Relaxed structures: P-3m1 Ta2C(0001) on P6/mmm NbAu2(10-10)

3 cells of Ta2C(0001) on 2 of NbAu2(10-10), with [01-10] along [1-213]; the film is strained by +1.7% and −0.1% in the plane and −0.4% along its normal. The learned potential PET-MAD placed the film on the substrate, for up to three pairs of terminations. DFT then relaxed up to 6 Å on each side of the interface, with the rest of the substrate held and the rest of the film rigid, and the same atoms of each slab alone.

The interface (12 Au, 9 C, 6 Nb and 18 Ta atoms), relaxed in r2SCAN+rVV10:
45
Lattice="2.7335 4.6504 0 -2.7335 4.6504 0 0 0 38.4" pbc="T T F"
Au -1.356 4.651 6.691
Au 1.377 4.651 6.691
Au -1.362 2.325 8.053
Au -1.362 6.975 8.053
Nb -2.729 4.655 9.337
Nb 0.005 4.655 9.337
Au 1.366 2.326 10.728
Au 1.366 6.976 10.728
Au -1.367 4.65 12.018
Au 1.367 4.65 12.018
Nb -0.077 2.329 13.432
Nb 0.071 6.979 13.44
Au 1.363 4.65 14.681
Au -1.37 4.661 14.681
Au -1.362 6.982 16.25
Au -1.364 2.33 16.25
Nb -0.005 0.016 17.202
Nb -0.002 4.647 17.201
Ta -1.323 2.3 19.331
Ta 1.431 3.86 19.513
Ta -1.304 5.391 19.521
C 0.492 2.301 20.703
C -2.191 3.836 20.74
C 0.545 5.413 20.74
Ta -0.382 0.762 21.955
Ta -0.382 3.839 21.954
Ta -0.373 6.951 21.965
Ta -1.321 2.3 24.387
Ta 1.412 3.851 24.387
Ta -1.321 5.401 24.387
C 0.501 2.301 25.63
C -2.232 3.851 25.63
C 0.501 5.401 25.63
Ta -0.409 0.751 26.873
Ta -0.409 3.852 26.873
Ta -0.409 6.952 26.873
Ta -1.325 2.3 29.286
Ta 1.409 3.85 29.286
Ta -1.325 5.4 29.286
C 0.495 2.301 30.513
C -2.238 3.851 30.513
C 0.495 5.401 30.513
Ta -0.415 0.749 31.764
Ta -0.415 3.849 31.764
Ta -0.415 6.95 31.764

The strained slab of P-3m1 Ta2C(0001) alone (9 C and 18 Ta atoms), relaxed in r2SCAN+rVV10:
27
Lattice="2.7335 4.6504 0 -2.7335 4.6504 0 0 0 25.6" pbc="T T F"
Ta -1.279 2.322 6.661
Ta 1.454 3.872 6.661
Ta -1.279 5.422 6.661
C 0.538 2.322 7.868
C -2.196 3.872 7.868
C 0.538 5.422 7.868
Ta -0.374 0.772 9.109
Ta -0.374 3.872 9.109
Ta -0.374 6.972 9.109
Ta -1.318 2.322 11.558
Ta 1.415 3.872 11.558
Ta -1.318 5.422 11.558
C 0.504 2.322 12.8
C -2.229 3.872 12.8
C 0.504 5.422 12.8
Ta -0.406 0.772 14.043
Ta -0.405 3.873 14.043
Ta -0.405 6.973 14.043
Ta -1.322 2.321 16.456
Ta 1.412 3.871 16.456
Ta -1.322 5.421 16.456
C 0.498 2.322 17.683
C -2.235 3.872 17.683
C 0.498 5.422 17.683
Ta -0.411 0.77 18.934
Ta -0.411 3.871 18.934
Ta -0.411 6.971 18.934

The interface (12 Au, 9 C, 6 Nb and 18 Ta atoms), relaxed in r2SCAN+rVV10:
45
Lattice="2.7335 4.6504 0 -2.7335 4.6504 0 0 0 38.4" pbc="T T F"
Au -1.362 2.32 6.698
Au -1.362 6.971 6.698
Nb -2.733 4.649 8.071
Nb 0.001 4.649 8.071
Au -1.363 2.323 9.413
Au -1.363 6.974 9.413
Au -1.366 4.649 10.732
Au 1.367 4.649 10.732
Nb 0 2.325 12.068
Nb 0 6.976 12.068
Au -1.374 4.65 13.416
Au 1.363 4.651 13.408
Au -1.36 2.321 14.709
Au -1.36 6.98 14.709
Nb -0.021 4.649 16.084
Nb -2.704 4.649 16.372
Au 1.322 2.357 17.358
Au 1.322 6.939 17.358
Ta -0.097 4.648 19.224
Ta -0.04 1.512 19.549
Ta -0.041 7.785 19.549
C -0.945 3.108 20.691
C 1.734 4.649 20.688
C -0.944 6.189 20.691
Ta 0.847 3.112 21.917
Ta -1.846 4.649 21.939
Ta 0.847 6.186 21.917
Ta -0.078 1.547 24.36
Ta -0.078 4.648 24.36
Ta -0.078 7.748 24.36
C -0.989 3.098 25.603
C 1.744 4.648 25.603
C -0.989 6.198 25.603
Ta 0.834 3.098 26.846
Ta -1.899 4.649 26.846
Ta 0.834 6.199 26.846
Ta -0.082 1.547 29.259
Ta -0.082 4.647 29.259
Ta -0.082 7.747 29.259
C -0.995 3.098 30.486
C 1.738 4.648 30.486
C -0.995 6.198 30.486
Ta 0.829 3.096 31.737
Ta -1.905 4.646 31.737
Ta 0.828 6.197 31.737

The slab of P6/mmm NbAu2(10-10) alone (12 Au and 6 Nb atoms), relaxed in r2SCAN+rVV10:
18
Lattice="2.7335 4.6504 0 -2.7335 4.6504 0 0 0 24" pbc="T T F"
Au -1.362 2.32 6.625
Au -1.362 6.971 6.625
Nb -2.733 4.649 7.997
Nb 0.001 4.649 7.997
Au -1.363 2.323 9.34
Au -1.363 6.974 9.34
Au -1.366 4.649 10.658
Au 1.367 4.649 10.658
Nb 0 2.325 11.994
Nb 0 6.976 11.994
Au -1.368 4.651 13.337
Au 1.365 4.65 13.337
Au 1.364 2.325 14.684
Au 1.364 6.976 14.684
Nb -0.001 4.651 15.994
Nb 2.726 4.651 15.994
Au 1.355 2.33 17.406
Au 1.355 6.979 17.406
